Relaxed surfaces of Sc2Te3 (Fddd)

Miller indices refer to the conventional cell with roughly a = 8.4 Å, b = 11.8 Å, c = 25.1 Å. A slab's termination, or an adsorbate's site, needn't be the most stable one. Unless it was free, the lattice is the bulk crystal's, which may come from another functional.

A (010) slab (16 Sc and 24 Te atoms), relaxed in r2SCAN:
40
Lattice="8.3201 0 0 -4.1601 12.4214 0 0 0 23.7286" pbc="T T F"
Te 1.149 7.323 7.074
Te 0.931 11.309 7.074
Te 1.133 3.08 7.381
Te 5.107 3.131 7.381
Te 5.122 7.341 7.431
Te -3.042 11.291 7.431
Sc 3.174 1.044 7.654
Sc 3.066 5.166 7.654
Sc -0.92 9.25 7.69
Sc 3 9.382 7.69
Sc 1.02 3.093 10.24
Sc 5.22 3.118 10.24
Te 7.291 1.04 10.393
Te -1.051 5.171 10.393
Sc 5.208 7.265 10.393
Sc -3.128 11.367 10.393
Te 3.113 1.035 10.462
Te 3.127 5.175 10.462
Te -1.037 9.315 10.495
Te 3.117 9.317 10.495
Te 1.043 3.104 13.233
Te 5.197 3.106 13.233
Sc 7.288 1.054 13.335
Sc -1.048 5.156 13.335
Te 1.033 7.246 13.267
Te 5.211 7.251 13.335
Te -3.131 11.381 13.335
Te 1.047 11.386 13.267
Sc -1.06 9.304 13.489
Sc 3.14 9.328 13.489
Sc 1.16 3.04 16.039
Sc 5.08 3.171 16.039
Sc 1.094 7.255 16.075
Sc 0.986 11.377 16.075
Te 7.202 1.13 16.298
Te -0.962 5.081 16.298
Te -0.947 9.29 16.347
Te 3.027 9.342 16.347
Te 3.229 1.112 16.654
Te 3.011 5.098 16.654

A (103) slab (32 Sc and 48 Te atoms), relaxed in r2SCAN:
80
Lattice="11.7377 0 0 0 17.6082 0 0 0 23.7549" pbc="T T F"
Te 10.308 1.502 7.138
Te 1.358 4.368 7.052
Te 7.298 10.306 7.138
Te 4.511 13.172 7.052
Te 4.444 1.342 7.384
Te 7.427 4.279 7.447
Te 10.323 7.302 7.423
Te 4.351 7.46 7.44
Te 1.425 10.146 7.384
Te 10.179 13.083 7.447
Te 7.283 16.106 7.423
Te 1.518 16.264 7.44
Sc 1.416 1.532 7.679
Sc 7.477 1.469 7.681
Sc 10.298 4.296 7.656
Sc 1.513 7.21 7.699
Sc 4.453 10.336 7.679
Sc 10.129 10.273 7.681
Sc 7.309 13.1 7.656
Sc 4.356 16.014 7.699
Sc 4.419 1.443 10.317
Sc 4.432 7.297 10.321
Sc 1.45 10.248 10.317
Sc 1.436 16.101 10.321
Sc 7.329 4.415 10.355
Te 7.347 7.322 10.416
Sc 10.244 7.297 10.351
Sc 10.277 13.219 10.355
Sc 7.362 16.101 10.351
Te 10.26 16.126 10.416
Te 1.49 1.44 10.475
Te 7.344 1.422 10.481
Te 4.417 4.366 10.455
Te 10.276 4.395 10.482
Te 1.461 7.308 10.503
Te 4.379 10.244 10.475
Te 10.262 10.226 10.481
Te 1.452 13.17 10.455
Te 7.331 13.199 10.482
Te 4.407 16.112 10.503
Te 4.379 1.426 13.28
Te 10.262 1.443 13.274
Te 7.347 4.348 13.339
Te 1.461 4.361 13.251
Te 4.417 7.304 13.3
Te 10.276 7.274 13.273
Te 1.49 10.23 13.28
Te 7.344 10.247 13.274
Te 4.407 13.165 13.251
Te 10.26 13.152 13.339
Te 1.452 16.108 13.3
Te 7.331 16.078 13.273
Sc 1.45 1.422 13.437
Sc 4.432 4.372 13.433
Sc 10.244 4.372 13.404
Sc 7.329 7.255 13.4
Sc 4.419 10.226 13.437
Sc 1.436 13.176 13.433
Sc 7.362 13.176 13.404
Sc 10.277 16.059 13.4
Sc 4.453 1.333 16.076
Sc 10.129 1.397 16.074
Sc 1.513 4.46 16.056
Sc 10.298 7.374 16.099
Sc 1.416 10.137 16.076
Sc 7.477 10.201 16.074
Sc 4.356 13.264 16.056
Sc 7.309 16.178 16.099
Te 4.351 4.209 16.315
Te 10.323 4.367 16.332
Te 7.427 7.391 16.308
Te 1.518 13.013 16.315
Te 7.283 13.171 16.332
Te 10.179 16.195 16.308
Te 1.425 1.524 16.37
Te 4.444 10.328 16.37
Te 7.298 1.364 16.617
Te 10.308 10.168 16.617
Te 1.358 7.302 16.703
Te 4.511 16.106 16.703

A (102) slab (24 Sc and 36 Te atoms), relaxed in r2SCAN:
60
Lattice="11.7377 0 0 5.8688 14.9505 0 0 0 24.7424" pbc="T T F"
Te 12.892 4.348 6.893
Te 7.543 4.642 7.393
Sc 10.326 4.202 7.802
Te 10.21 1.474 7.961
Te 4.424 1.842 8.011
Sc 1.394 1.924 8.216
Sc 7.398 1.948 8.309
Te 10.413 11.104 8.654
Te 7.393 14.025 8.654
Te 13.119 13.995 8.693
Sc 10.212 14.014 8.938
Te 16.051 11.13 9.247
Te 13.191 8.297 9.374
Sc 13.193 11.124 9.37
Te 7.326 8.365 9.683
Sc 10.352 8.546 9.835
Sc 4.295 8.4 9.979
Sc 7.362 5.521 10.195
Te 4.432 5.474 10.315
Te 10.305 5.635 10.277
Sc 4.4 2.57 10.868
Te 1.477 2.555 10.984
Te 7.32 2.564 11.043
Sc 7.298 14.63 11.475
Sc 13.2 14.636 11.567
Te 16.103 14.627 11.613
Te 10.26 14.663 11.671
Te 7.335 11.75 12.007
Te 13.17 11.741 12.142
Sc 16.134 11.77 12.088
Te 10.306 8.899 12.601
Te 4.403 8.89 12.736
Sc 7.342 8.87 12.654
Te 7.372 6.014 13.129
Te 13.215 5.978 13.072
Sc 10.275 6.004 13.176
Sc 4.44 6.011 13.268
Te 10.287 3.126 13.699
Te 4.392 3.134 13.758
Sc 1.469 3.12 13.874
Te 1.437 0.216 14.428
Te 7.301 0.055 14.465
Sc 10.245 0.169 14.547
Sc 7.442 12.24 14.764
Sc 13.123 12.095 14.907
Te 16.149 12.275 15.06
Sc 10.283 9.517 15.372
Te 10.285 12.343 15.368
Te 7.424 9.511 15.496
Sc 13.264 6.627 15.804
Te 10.356 6.645 16.05
Te 4.345 6.616 16.088
Te 13.062 9.536 16.089
Sc 10.209 3.742 16.434
Sc 4.475 3.766 16.527
Te 13.183 3.848 16.731
Te 7.397 4.216 16.781
Sc 7.28 1.488 16.941
Te 10.063 1.048 17.35
Te 4.714 1.342 17.849
